Relaxed structures from a DFT study of interstitial H in amorphous Ga-Zn oxide (Ga:Zn = 1:5)

They can include metastable forms and reference structures, such as a clean host or a free molecule. Learned potentials proposed many of the starting structures, and made any amorphous part.

A periodic cell (Ga12HO78Zn60, charge +1), relaxed in r2SCAN:
151
Lattice="12.428 0 0 0 12.428 0 0 0 12.428" pbc="T T T"
O 5.807 7.732 0.144
Zn 2.246 11.861 0.062
Zn 2.912 1.866 0.172
O 3.136 3.744 0.411
O 0.157 8.1 0.437
O 0.338 11.721 0.457
O 9.755 3.501 0.643
Zn 5.881 5.707 0.574
O 6.251 3.625 0.66
Zn 6.689 12.07 0.813
Zn 7.507 7.902 1.023
O 8.783 11.751 1.111
Zn 8.012 2.747 1.199
Zn 9.428 5.419 1.204
Zn 0.218 9.906 1.173
O 12.391 4.99 1.345
Ga 9.308 10.049 1.417
Zn 1.838 4.696 1.472
O 7.711 6.051 1.62
O 2.296 6.795 1.627
O 2.413 0.745 1.671
O 4.167 9.948 1.804
H 3.356 10.491 1.771
Zn 4.739 3.576 1.945
Zn 11.193 3.578 2.002
Zn 0.26 6.92 2
Zn 0.521 0.489 2.063
O 10.944 9.871 2.177
O 8.032 9.207 2.435
O 5.168 5.405 2.474
Zn 2.784 8.525 2.481
O 1.581 9.953 2.527
O 6.383 12.33 2.67
O 12.101 2.138 2.832
Zn 8.375 0.139 2.947
O 8.107 2.112 2.993
Zn 3.475 5.985 3.131
O 10.038 4.693 3.231
Zn 5.053 11.037 3.238
O 2.38 4.37 3.324
Zn 3.251 1.03 3.44
Zn 6.913 5.581 3.431
O 4.644 2.498 3.547
O 11.975 7.033 3.7
Ga 11.172 10.787 3.739
O 0.111 12.044 3.792
Zn 6.333 1.621 3.862
Zn 0.89 3.209 3.985
O 3.584 7.674 4.007
O 9.772 11.959 4.074
Zn 11.093 1.051 4.171
Ga 7.665 9.026 4.169
Zn 1.855 11.004 4.16
Zn 8.92 3.352 4.298
O 3.625 11.793 4.256
Ga 11.086 5.619 4.438
O 7.031 7.282 4.45
O 6.043 9.883 4.5
O 2.137 1.973 4.837
Zn 3.474 3.516 4.8
O 7.422 4.39 4.899
Zn 5.271 8.047 4.865
O 12.294 4.383 5.213
Zn 11.949 8.09 5.338
O 11.242 9.849 5.283
O 7.018 0.702 5.416
O 10.087 2.127 5.392
Zn 2.599 8.073 5.635
Zn 6.431 11.396 5.642
O 1.865 9.847 5.726
O 8.56 9.091 5.763
O 10.37 6.64 5.852
Zn 8.454 7.027 5.929
Zn 8.705 1.009 6.319
O 1.014 7.227 6.29
O 2.974 4.463 6.382
Zn 1.217 5.251 6.429
Zn 11.411 3.111 6.51
Ga 9.851 10.194 6.469
Zn 2.004 1.451 6.642
O 4.33 7.841 6.566
Zn 7.074 4.336 6.772
O 7.243 6.39 7.269
Ga 1.872 10.603 7.338
O 8.973 11.642 7.264
O 1.142 12.256 7.325
O 10.091 4.198 7.405
Zn 5.144 6.367 7.436
O 5.926 10.778 7.351
O 7.75 2.564 7.627
O 0.549 2.598 7.662
Zn 10.69 5.964 7.732
Zn 4.937 9.206 7.825
Zn 3.733 3.604 7.942
O 5.423 4.551 7.943
O 10.815 9.528 7.906
O 3.574 1.478 7.968
Zn 4.572 12.166 8.022
Zn 0.774 7.497 8.211
Zn 12.227 0.886 8.256
O 10.338 1.48 8.328
O 0.206 5.686 8.262
O 3.456 10.549 8.339
Ga 9.336 3.017 8.524
Zn 7.397 11.032 8.629
O 1.179 9.33 8.74
Zn 6.531 1.761 8.813
Ga 7.412 7.25 8.935
O 9.462 6.78 8.986
O 5.482 7.709 8.981
Zn 9.874 12.207 9.048
Zn 0.607 3.964 9.176
Zn 9.754 8.645 9.312
O 7.849 9.067 9.312
Ga 11.971 10.086 9.264
O 5.985 0.037 9.356
Zn 2.642 1.63 9.639
O 2.611 3.655 9.63
O 11.84 11.869 9.583
Zn 6.022 4.722 9.876
Zn 2.849 9.743 10.031
O 5.775 2.873 10.13
O 9.079 3.614 10.241
O 8.612 11.499 10.25
O 7.26 6.078 10.383
Zn 9.139 5.592 10.542
O 11.215 9.043 10.508
O 11.96 3.691 10.764
Zn 5.004 7.311 10.796
Zn 5.059 12.004 10.988
Zn 7.823 9.884 11.135
O 1.743 1.056 11.152
Ga 3.012 4.668 11.16
O 4.668 5.431 11.205
O 3.341 8.329 11.212
Zn 12.303 0.367 11.307
O 1.56 5.779 11.286
Ga 10.399 2.965 11.373
O 3.465 10.965 11.41
O 10.604 1.18 11.526
Zn 8.995 0.212 11.786
Ga 5.979 2.301 11.819
Zn 12.177 5.294 11.817
O 10.343 6.114 12.012
Zn 10.802 8.01 12.032
O 6.243 10.682 11.96
O 4.658 1.093 12.166
Zn 1.938 7.463 12.168
O 7.467 1.312 12.327
O 8.997 8.89 12.409
Zn 4.721 9.438 12.403

A periodic cell (Ga12HO78Zn60, charge +1), relaxed in HSE06:
151
Lattice="12.428 0 0 0 12.428 0 0 0 12.428" pbc="T T T"
O 5.816 7.74 0.135
Zn 2.255 11.87 0.08
Zn 2.904 1.875 0.16
O 3.129 3.75 0.4
O 0.151 8.107 0.446
O 0.342 11.716 0.456
O 9.757 3.499 0.637
Zn 5.887 5.716 0.577
O 6.251 3.624 0.667
Zn 6.706 12.07 0.816
Zn 7.514 7.905 1.02
O 8.79 11.747 1.113
Zn 8.013 2.744 1.197
Zn 9.431 5.417 1.202
Zn 0.219 9.91 1.196
O 12.394 4.98 1.344
Ga 9.312 10.05 1.426
Zn 1.844 4.703 1.47
O 7.717 6.056 1.618
O 2.289 6.796 1.629
O 2.411 0.762 1.667
O 4.177 9.937 1.811
H 3.346 10.447 1.809
Zn 4.747 3.581 1.955
Zn 11.192 3.571 1.997
Zn 0.253 6.907 1.993
Zn 0.526 0.484 2.063
O 10.943 9.882 2.189
O 8.045 9.201 2.44
O 5.168 5.411 2.471
Zn 2.793 8.515 2.484
O 1.625 9.973 2.5
O 6.389 12.325 2.67
O 12.102 2.136 2.83
Zn 8.378 0.145 2.944
O 8.105 2.114 2.992
Zn 3.476 5.989 3.126
O 10.044 4.689 3.226
Zn 5.055 11.038 3.236
O 2.387 4.37 3.319
Zn 3.253 1.038 3.439
Zn 6.912 5.593 3.431
O 4.652 2.497 3.551
O 11.961 7.028 3.692
Ga 11.169 10.792 3.749
O 0.111 12.035 3.788
Zn 6.335 1.607 3.865
Zn 0.895 3.208 3.982
O 3.576 7.669 4.015
O 9.775 11.962 4.069
Zn 11.091 1.051 4.16
Ga 7.661 9.02 4.164
Zn 1.863 11.001 4.159
O 3.628 11.8 4.243
Zn 8.917 3.354 4.295
Ga 11.084 5.614 4.431
O 7.018 7.29 4.452
O 6.055 9.891 4.498
O 2.134 1.973 4.841
Zn 3.465 3.507 4.798
O 7.432 4.407 4.905
Zn 5.261 8.071 4.863
O 12.291 4.384 5.205
Zn 11.929 8.077 5.329
O 11.237 9.847 5.284
O 7.028 0.696 5.416
O 10.092 2.126 5.386
Zn 2.601 8.078 5.645
O 8.568 9.088 5.745
O 1.879 9.854 5.732
Zn 6.452 11.388 5.661
O 10.361 6.626 5.842
Zn 8.442 7.028 5.926
Zn 8.713 1.009 6.323
O 1.009 7.236 6.289
O 2.964 4.46 6.378
Zn 1.211 5.257 6.422
Zn 11.409 3.115 6.506
Ga 9.847 10.188 6.465
Zn 1.996 1.453 6.65
O 4.335 7.845 6.567
Zn 7.075 4.333 6.776
O 7.246 6.396 7.28
Ga 1.868 10.604 7.342
O 8.965 11.627 7.258
O 1.137 12.249 7.321
O 10.096 4.184 7.416
Zn 5.164 6.381 7.444
O 5.921 10.775 7.358
O 7.748 2.564 7.636
O 0.538 2.587 7.67
Zn 10.684 5.951 7.723
Zn 4.928 9.206 7.828
Zn 3.727 3.615 7.938
O 5.419 4.555 7.939
O 10.807 9.542 7.905
O 3.57 1.48 7.968
Zn 4.564 12.16 8.029
Zn 12.211 0.871 8.24
Zn 0.782 7.498 8.207
O 10.32 1.459 8.307
O 0.206 5.689 8.255
O 3.447 10.546 8.342
Ga 9.338 3.001 8.521
Zn 7.391 11.028 8.635
O 1.173 9.337 8.738
Zn 6.524 1.768 8.827
Ga 7.411 7.249 8.948
O 9.46 6.771 8.977
O 5.485 7.713 8.989
Zn 9.875 12.183 9.037
Zn 0.6 3.969 9.174
Zn 9.757 8.63 9.293
O 7.855 9.061 9.323
Ga 11.967 10.079 9.263
O 5.974 0.04 9.353
Zn 2.638 1.653 9.639
O 2.61 3.667 9.631
O 11.834 11.856 9.582
Zn 6.008 4.731 9.873
Zn 2.842 9.759 10.043
O 5.797 2.882 10.146
O 9.098 3.604 10.233
O 8.608 11.507 10.251
O 7.264 6.072 10.38
Zn 9.142 5.583 10.53
O 11.225 9.01 10.485
O 11.959 3.69 10.766
Zn 4.984 7.314 10.801
Zn 5.064 12.008 11.001
O 1.743 1.055 11.147
Zn 7.831 9.891 11.14
Ga 3.007 4.674 11.16
O 4.659 5.435 11.201
O 3.332 8.34 11.22
Zn 12.305 0.353 11.308
O 1.558 5.781 11.287
Ga 10.405 2.961 11.372
O 3.465 10.971 11.417
O 10.609 1.181 11.521
Zn 9 0.218 11.789
Ga 5.98 2.305 11.828
Zn 12.174 5.287 11.82
O 10.34 6.115 12.009
Zn 10.803 8.011 12.027
O 6.246 10.688 11.965
O 4.654 1.109 12.155
Zn 1.925 7.462 12.166
O 7.465 1.312 12.329
O 9.007 8.904 12.416
Zn 4.722 9.447 12.409

A periodic cell (Ga12HO78Zn60, charge +1), relaxed in r2SCAN:
151
Lattice="12.428 0 0 0 12.428 0 0 0 12.428" pbc="T T T"
Zn 4.751 9.456 0.029
O 5.804 7.746 0.109
Zn 3.095 1.703 0.215
O 0.111 8.117 0.377
O 3.21 3.673 0.458
O 9.788 3.523 0.638
Zn 5.923 5.716 0.571
O 6.375 3.591 0.724
Zn 2.703 11.503 0.708
O 0.686 11.644 0.653
Zn 6.874 12.106 0.782
Zn 7.526 7.941 0.938
Zn 9.371 5.407 1.054
Zn 0.239 9.862 1.179
Zn 8.144 2.641 1.263
O 8.917 11.777 1.263
Zn 1.832 4.628 1.438
O 12.392 4.959 1.351
Ga 9.338 10.022 1.429
O 7.724 6.095 1.601
O 2.222 6.95 1.668
O 3.804 10.083 1.654
O 2.582 0.748 1.853
Zn 4.748 3.62 1.892
Zn 11.2 3.526 2.01
Zn 0.212 6.906 1.977
Zn 0.634 0.569 2.128
O 10.968 9.841 2.176
O 8.008 9.207 2.389
O 5.157 5.461 2.454
Zn 2.653 8.735 2.496
O 6.436 12.247 2.651
O 12.111 2.115 2.91
Zn 5.021 10.927 2.883
O 8.206 1.939 3.047
Zn 3.446 6.109 3.017
O 1.097 9.792 3.047
Zn 8.47 12.381 3.137
O 2.361 4.449 3.32
O 10.004 4.553 3.252
Zn 6.915 5.622 3.426
O 4.691 2.598 3.539
Zn 3.397 1.095 3.588
Zn 6.341 1.615 3.727
O 11.848 6.927 3.657
Ga 11.615 10.563 3.717
O 0.205 12.118 3.901
Zn 0.926 3.216 4.002
O 3.486 7.784 3.99
Ga 7.604 9.082 4.131
Zn 2.022 11.132 4.161
Zn 11.136 0.922 4.315
Zn 8.904 3.283 4.322
O 5.939 9.875 4.331
O 9.902 11.627 4.343
O 3.825 11.774 4.33
Ga 11.037 5.485 4.424
O 6.982 7.326 4.454
Zn 3.496 3.64 4.777
Zn 5.197 8.097 4.84
O 2.22 2.03 4.897
O 7.433 4.391 4.887
O 12.281 4.328 5.264
Zn 11.731 7.904 5.314
O 6.684 0.749 5.402
O 10.024 2.003 5.438
O 11.522 9.793 5.397
Zn 5.695 11.56 5.362
Zn 2.503 7.973 5.626
O 8.709 9.132 5.601
H 0.771 9.838 5.718
O 10.306 6.528 5.845
O 1.761 9.93 5.841
Zn 8.421 7.078 5.887
Ga 9.838 10.538 6.087
Zn 8.377 1.08 6.243
O 0.907 7.272 6.325
O 2.962 4.55 6.384
Zn 11.389 3.015 6.525
Zn 1.171 5.279 6.469
O 4.236 7.836 6.552
Zn 1.941 1.52 6.697
Zn 7.072 4.348 6.761
O 5.626 10.771 7.12
O 8.668 11.722 7.078
O 7.191 6.44 7.217
O 1.033 12.304 7.242
Zn 5.12 6.38 7.414
O 10.091 4.088 7.458
Ga 1.794 10.717 7.546
O 7.754 2.525 7.64
O 0.503 2.565 7.725
Zn 10.655 5.869 7.736
Zn 4.766 9.202 7.845
Zn 3.735 3.651 7.917
O 5.444 4.558 7.941
O 3.566 1.498 7.992
O 10.63 10.262 7.957
Zn 4.547 12.208 8.033
Zn 7.236 10.859 8.184
O 0.176 5.69 8.279
Zn 0.653 7.529 8.299
O 3.393 10.617 8.443
Zn 12.237 0.846 8.479
O 10.348 1.326 8.559
Ga 9.36 2.879 8.575
O 1.103 9.366 8.717
Zn 9.677 11.979 8.805
Zn 6.567 1.679 8.852
O 9.414 6.859 8.851
Ga 7.385 7.289 8.889
Zn 9.743 8.757 8.928
O 5.451 7.735 8.97
O 7.819 9.169 9.148
Zn 0.642 3.964 9.185
O 6.101 12.318 9.279
Ga 11.933 10.193 9.361
O 2.657 3.74 9.601
Zn 2.69 1.69 9.671
O 12.363 11.856 9.835
Zn 6.046 4.697 9.875
O 11.294 8.694 10.128
O 5.858 2.828 10.165
Zn 2.79 9.869 10.164
O 9.137 3.56 10.27
O 7.298 6.077 10.306
Zn 9.179 5.579 10.424
O 9.092 11.395 10.48
O 11.956 3.754 10.721
Zn 4.947 7.321 10.788
Zn 7.907 9.988 11.025
Zn 5.172 11.969 10.983
O 1.845 1.339 11.231
Ga 3.069 4.611 11.209
O 4.721 5.416 11.231
O 3.31 8.364 11.207
Ga 10.489 2.915 11.396
O 1.625 5.713 11.448
O 3.52 11.079 11.44
Zn 0.205 0.354 11.528
Zn 12.178 5.303 11.824
Zn 9.35 0.189 11.911
O 10.94 1.229 11.886
Ga 6.163 2.28 11.858
O 10.345 6.126 11.918
Zn 10.785 8.042 11.857
O 6.342 10.663 11.988
Zn 1.947 7.473 12.184
O 4.898 1.023 12.267
O 7.694 1.296 12.281
O 9.05 8.925 12.362

A periodic cell (Ga12HO78Zn60, charge +1), relaxed in HSE06:
151
Lattice="12.428 0 0 0 12.428 0 0 0 12.428" pbc="T T T"
Zn 4.753 9.458 0.036
O 5.812 7.75 0.106
Zn 3.074 1.711 0.21
O 0.112 8.126 0.383
O 3.206 3.679 0.452
O 9.79 3.522 0.634
Zn 5.925 5.726 0.578
O 0.683 11.638 0.647
O 6.373 3.591 0.732
Zn 2.699 11.497 0.708
Zn 6.884 12.105 0.79
Zn 7.531 7.942 0.944
Zn 9.377 5.407 1.046
Zn 0.229 9.866 1.21
Zn 8.143 2.643 1.259
O 12.394 4.957 1.349
O 8.921 11.773 1.266
Zn 1.84 4.653 1.434
Ga 9.336 10.022 1.438
O 7.733 6.097 1.599
O 2.223 6.94 1.664
O 3.805 10.079 1.654
O 2.578 0.745 1.847
Zn 4.748 3.623 1.898
Zn 11.2 3.527 2.008
Zn 0.213 6.904 1.972
Zn 0.635 0.559 2.124
O 10.958 9.854 2.195
O 8.013 9.206 2.397
O 5.159 5.462 2.454
Zn 2.659 8.728 2.496
O 6.43 12.241 2.652
O 12.114 2.114 2.904
Zn 5.012 10.925 2.895
O 8.207 1.94 3.043
Zn 3.45 6.111 3.018
O 1.107 9.78 3.047
Zn 8.459 12.385 3.136
O 2.37 4.447 3.314
O 10.012 4.549 3.256
Zn 6.917 5.624 3.426
O 4.695 2.587 3.537
Zn 3.396 1.092 3.582
O 11.838 6.923 3.647
Zn 6.345 1.608 3.732
Ga 11.582 10.582 3.735
O 0.198 12.112 3.892
Zn 0.931 3.215 3.996
O 3.492 7.781 3.988
Ga 7.603 9.075 4.131
Zn 2.011 11.121 4.165
Zn 11.132 0.932 4.3
Zn 8.905 3.283 4.318
O 5.948 9.873 4.334
O 3.817 11.771 4.329
Ga 11.038 5.486 4.421
O 9.9 11.629 4.352
O 6.983 7.327 4.456
Zn 3.49 3.624 4.771
Zn 5.198 8.104 4.838
O 2.215 2.023 4.893
O 7.431 4.386 4.888
O 12.279 4.327 5.254
Zn 11.738 7.901 5.298
O 6.712 0.731 5.392
O 10.029 2.004 5.436
O 11.516 9.79 5.399
Zn 5.704 11.554 5.369
Zn 2.514 7.981 5.624
O 8.711 9.131 5.592
H 0.762 9.836 5.721
O 10.309 6.527 5.836
O 1.746 9.928 5.845
Zn 8.422 7.083 5.889
Ga 9.833 10.529 6.096
Zn 8.39 1.07 6.258
O 0.916 7.268 6.31
O 2.961 4.537 6.379
Zn 11.387 3.024 6.526
Zn 1.172 5.272 6.458
O 4.242 7.835 6.55
Zn 1.948 1.522 6.701
Zn 7.074 4.342 6.762
O 5.624 10.774 7.127
O 8.672 11.708 7.088
O 7.2 6.445 7.224
O 1.047 12.3 7.246
Zn 5.142 6.392 7.425
O 10.09 4.087 7.462
Ga 1.789 10.71 7.546
O 7.758 2.515 7.651
O 0.507 2.565 7.725
Zn 10.655 5.867 7.725
Zn 4.767 9.199 7.841
Zn 3.737 3.66 7.917
O 5.447 4.561 7.939
O 3.568 1.5 7.993
O 10.63 10.251 7.954
Zn 4.536 12.197 8.049
Zn 7.231 10.869 8.197
O 0.181 5.692 8.266
Zn 0.68 7.523 8.274
O 3.383 10.601 8.438
Zn 12.236 0.843 8.461
O 10.348 1.325 8.529
Ga 9.365 2.874 8.571
O 1.093 9.364 8.71
O 9.421 6.861 8.845
Zn 9.699 11.976 8.807
Zn 6.568 1.684 8.872
Ga 7.39 7.289 8.896
Zn 9.736 8.76 8.942
O 5.456 7.737 8.974
Zn 0.639 3.971 9.183
O 7.814 9.165 9.157
O 6.085 12.324 9.281
Ga 11.931 10.185 9.351
O 2.662 3.752 9.605
Zn 2.688 1.717 9.671
O 12.331 11.852 9.822
Zn 6.04 4.704 9.876
O 11.277 8.718 10.143
O 5.881 2.838 10.181
Zn 2.799 9.874 10.17
O 9.155 3.556 10.26
O 7.306 6.076 10.301
Zn 9.185 5.577 10.412
O 9.051 11.419 10.466
O 11.958 3.752 10.722
Zn 4.939 7.322 10.792
Zn 7.908 9.991 11.034
Zn 5.178 11.975 11.003
O 1.838 1.329 11.22
Ga 3.07 4.618 11.212
O 4.716 5.419 11.229
O 3.306 8.366 11.209
Ga 10.494 2.916 11.395
O 1.626 5.714 11.445
O 3.522 11.082 11.441
Zn 0.199 0.34 11.518
Zn 12.179 5.295 11.827
Zn 9.34 0.193 11.908
O 10.931 1.228 11.869
Ga 6.156 2.286 11.871
O 10.345 6.129 11.913
Zn 10.788 8.042 11.863
O 6.341 10.666 11.999
Zn 1.938 7.471 12.181
O 4.882 1.044 12.256
O 7.681 1.297 12.29
O 9.054 8.933 12.373

A periodic cell (Ga12HO78Zn60, charge -1), relaxed in r2SCAN:
151
Lattice="12.428 0 0 0 12.428 0 0 0 12.428" pbc="T T T"
Zn 2.838 1.691 0.002
O 5.759 7.679 0.159
Zn 4.737 9.359 0.185
O 3.125 3.631 0.342
O 0.111 8.124 0.422
Zn 5.825 5.661 0.549
O 9.735 3.485 0.638
Zn 2.612 11.477 0.647
O 0.553 11.583 0.569
O 6.191 3.611 0.686
Zn 6.515 12.154 0.748
Zn 7.441 7.882 1.071
O 8.611 11.789 1.12
Zn 7.983 2.731 1.215
O 12.411 4.958 1.3
Zn 9.399 5.413 1.257
Zn 0.133 9.848 1.334
Zn 1.866 4.677 1.368
Ga 9.1 10.075 1.423
O 7.65 6.012 1.607
O 2.296 6.886 1.596
O 3.732 10.157 1.627
O 2.443 0.81 1.687
Zn 4.643 3.526 1.945
Zn 0.286 6.868 1.932
Zn 0.552 0.536 2.011
Zn 11.171 3.614 1.981
O 10.77 10.018 2.138
O 7.766 9.292 2.411
O 5.095 5.365 2.464
Zn 2.744 8.71 2.486
O 6.183 12.376 2.604
O 12.155 2.196 2.759
Zn 8.174 0.099 3
O 8.001 2.146 3.033
Zn 3.425 6.087 3.08
O 1.06 9.497 3.079
O 2.396 4.401 3.239
O 10.016 4.694 3.232
Zn 4.841 11.012 3.18
Zn 6.812 5.535 3.388
Zn 3.201 1.113 3.463
O 4.647 2.529 3.632
O 11.994 6.98 3.624
H 9.613 7.755 3.622
Ga 11.067 10.879 3.723
O 0.06 12.092 3.734
Zn 6.244 1.484 3.942
Zn 0.87 3.331 3.949
O 3.59 7.756 3.958
Ga 8.307 8.517 4.006
Zn 11.153 1.168 4.088
O 9.746 12.131 4.058
Zn 1.732 11.026 4.208
O 3.426 11.841 4.214
Zn 8.898 3.329 4.314
O 5.828 9.914 4.345
O 7.03 7.196 4.44
Ga 11.026 5.71 4.457
Zn 5.36 8.161 4.729
Zn 0.179 8.478 4.674
O 2.076 2.071 4.834
Zn 3.442 3.596 4.785
O 7.497 4.502 5.024
O 12.243 4.424 5.196
O 11.284 9.838 5.189
O 7.203 0.411 5.253
O 10.122 2.12 5.388
Zn 6.867 10.935 5.528
O 8.413 9.529 5.568
Zn 2.752 8.133 5.687
Zn 8.256 6.322 5.754
O 1.831 9.857 5.788
O 10.14 6.475 5.87
Zn 8.981 0.57 5.965
O 1.056 7.305 6.072
O 2.924 4.565 6.332
Zn 1.163 5.365 6.373
Zn 11.389 3.159 6.519
O 4.468 7.88 6.514
Ga 9.963 9.961 6.462
Zn 1.947 1.472 6.609
Zn 6.966 4.224 6.903
O 6.056 10.806 7.32
O 9.296 11.511 7.292
O 7.19 6.297 7.35
Zn 5.134 6.386 7.437
Ga 1.884 10.654 7.387
O 1.122 12.299 7.36
O 10.027 4.127 7.466
O 0.518 2.626 7.661
Zn 10.566 5.931 7.715
O 7.611 2.593 7.763
Zn 0.333 7.757 7.795
Zn 5.03 9.242 7.791
O 3.558 1.495 7.907
Zn 3.609 3.65 7.89
O 11.009 9.175 7.858
Zn 4.631 12.164 7.909
O 5.3 4.559 7.975
O 0.112 5.808 8.124
O 3.517 10.555 8.284
Zn 12.227 0.932 8.358
O 10.349 1.476 8.505
Ga 9.255 2.939 8.561
O 1.179 9.396 8.737
Zn 7.392 11.053 8.681
Zn 6.41 1.765 8.913
Ga 7.403 7.2 8.982
O 5.485 7.728 9.003
Zn 0.526 4.089 9.106
O 9.415 6.717 9.068
Zn 9.893 12.166 9.1
Zn 9.754 8.575 9.342
O 7.869 9.038 9.325
Ga 11.977 10.059 9.305
O 5.91 0.021 9.382
Zn 2.537 1.655 9.52
O 2.517 3.744 9.55
O 11.843 11.834 9.628
Zn 5.916 4.715 9.896
Zn 2.803 9.863 10.046
O 5.554 2.875 10.19
O 9.016 3.513 10.307
O 8.557 11.519 10.276
O 7.213 6.008 10.42
Zn 9.092 5.488 10.601
O 11.095 9.156 10.571
O 11.823 3.814 10.662
Zn 4.912 7.361 10.792
Zn 4.888 11.955 10.942
O 1.537 1.371 11.024
Ga 2.961 4.626 11.133
Zn 7.73 9.888 11.14
O 4.579 5.477 11.205
O 3.118 11.317 11.215
O 3.341 8.482 11.271
Zn 0.019 0.214 11.409
Ga 10.414 2.886 11.373
O 1.542 5.776 11.371
O 10.712 1.115 11.674
Zn 9.012 0.239 11.83
Ga 5.916 2.291 11.85
Zn 12.116 5.328 11.8
O 6.108 10.653 11.941
O 10.283 6.142 12.061
Zn 1.941 7.511 12.145
Zn 10.726 8.047 12.072
O 4.701 0.995 12.28
O 7.466 1.363 12.27
O 8.902 8.893 12.41

A periodic cell (Ga12HO78Zn60, charge -1), relaxed in HSE06:
151
Lattice="12.428 0 0 0 12.428 0 0 0 12.428" pbc="T T T"
Zn 2.835 1.698 0.003
O 5.761 7.686 0.154
Zn 4.734 9.367 0.173
O 3.116 3.637 0.336
O 0.108 8.13 0.429
O 9.738 3.484 0.634
Zn 5.83 5.668 0.553
O 0.555 11.578 0.57
O 6.193 3.61 0.695
Zn 2.615 11.477 0.651
Zn 6.527 12.155 0.75
Zn 7.443 7.887 1.064
O 8.62 11.786 1.121
Zn 7.986 2.729 1.213
O 12.413 4.956 1.303
Zn 9.404 5.414 1.258
Zn 0.124 9.851 1.348
Zn 1.871 4.692 1.369
Ga 9.103 10.075 1.428
O 7.656 6.019 1.605
O 2.291 6.882 1.597
O 3.729 10.145 1.625
O 2.441 0.811 1.683
Zn 0.283 6.868 1.933
Zn 0.557 0.531 2.013
Zn 4.65 3.531 1.955
Zn 11.172 3.61 1.976
O 10.764 10.025 2.148
O 7.774 9.29 2.407
O 5.098 5.368 2.463
Zn 2.741 8.709 2.494
O 6.188 12.372 2.603
O 12.152 2.195 2.758
Zn 8.179 0.104 2.994
O 8.004 2.145 3.031
Zn 3.431 6.093 3.072
O 1.057 9.488 3.088
O 2.401 4.405 3.237
O 10.018 4.688 3.227
Zn 4.845 11.007 3.181
Zn 6.816 5.551 3.385
Zn 3.199 1.107 3.464
O 4.646 2.521 3.632
O 11.975 6.976 3.619
H 9.603 7.763 3.641
Ga 11.066 10.88 3.728
O 0.057 12.086 3.73
Zn 6.247 1.477 3.935
Zn 0.875 3.329 3.943
O 3.592 7.755 3.958
Ga 8.29 8.531 4.012
Zn 11.149 1.162 4.078
O 9.748 12.129 4.056
Zn 1.724 11.018 4.222
O 3.419 11.831 4.2
Zn 8.896 3.331 4.314
O 5.845 9.913 4.338
O 7.025 7.203 4.442
Ga 11.02 5.703 4.452
Zn 5.354 8.173 4.736
Zn 0.158 8.468 4.673
O 2.07 2.064 4.833
Zn 3.43 3.584 4.78
O 7.494 4.503 5.023
O 12.243 4.424 5.187
O 11.279 9.844 5.19
O 7.2 0.413 5.257
O 10.128 2.118 5.383
Zn 6.861 10.936 5.539
O 8.416 9.533 5.573
Zn 2.752 8.139 5.68
Zn 8.245 6.324 5.75
O 1.837 9.861 5.804
O 10.131 6.454 5.862
Zn 8.979 0.571 5.955
O 1.058 7.309 6.068
O 2.917 4.556 6.327
Zn 1.16 5.369 6.36
Zn 11.393 3.161 6.514
O 4.463 7.882 6.517
Ga 9.961 9.971 6.459
Zn 1.943 1.476 6.615
Zn 6.966 4.225 6.906
O 6.047 10.8 7.326
O 9.291 11.513 7.288
O 7.193 6.299 7.357
Zn 5.149 6.4 7.446
Ga 1.879 10.656 7.396
O 1.118 12.295 7.358
O 10.05 4.118 7.484
O 0.518 2.619 7.668
Zn 10.565 5.928 7.707
O 7.617 2.604 7.776
Zn 0.38 7.747 7.81
Zn 5.017 9.24 7.795
O 3.557 1.501 7.9
Zn 3.607 3.663 7.887
O 10.996 9.19 7.852
Zn 4.626 12.158 7.913
O 5.298 4.564 7.972
O 0.116 5.813 8.122
Zn 12.215 0.92 8.346
O 3.507 10.555 8.291
O 10.345 1.469 8.504
Ga 9.262 2.934 8.562
O 1.171 9.397 8.739
Zn 7.389 11.05 8.677
Zn 6.411 1.776 8.924
Ga 7.404 7.199 8.988
O 5.487 7.729 9.008
Zn 0.52 4.091 9.106
O 9.411 6.711 9.06
Zn 9.896 12.157 9.093
Zn 9.751 8.566 9.318
O 7.867 9.034 9.33
Ga 11.965 10.048 9.296
O 5.907 0.028 9.37
Zn 2.534 1.682 9.513
O 2.52 3.755 9.552
O 11.839 11.817 9.625
Zn 5.906 4.723 9.893
Zn 2.801 9.867 10.055
O 5.574 2.882 10.205
O 9.034 3.511 10.303
O 8.556 11.525 10.273
O 7.215 6.007 10.416
O 11.099 9.125 10.55
Zn 9.093 5.487 10.593
O 11.831 3.806 10.671
Zn 4.903 7.357 10.796
O 1.548 1.353 11.018
Zn 4.904 11.963 10.95
Ga 2.958 4.631 11.136
Zn 7.743 9.894 11.141
O 4.574 5.476 11.204
O 3.142 11.304 11.228
O 3.333 8.476 11.267
Zn 0.021 0.21 11.405
Ga 10.419 2.885 11.372
O 1.541 5.775 11.37
O 10.713 1.117 11.669
Zn 9.014 0.24 11.832
Zn 12.114 5.319 11.807
Ga 5.919 2.295 11.861
O 6.116 10.656 11.943
O 10.282 6.141 12.06
Zn 1.93 7.507 12.145
Zn 10.729 8.045 12.067
O 4.702 1.008 12.275
O 7.465 1.363 12.274
O 8.911 8.903 12.415
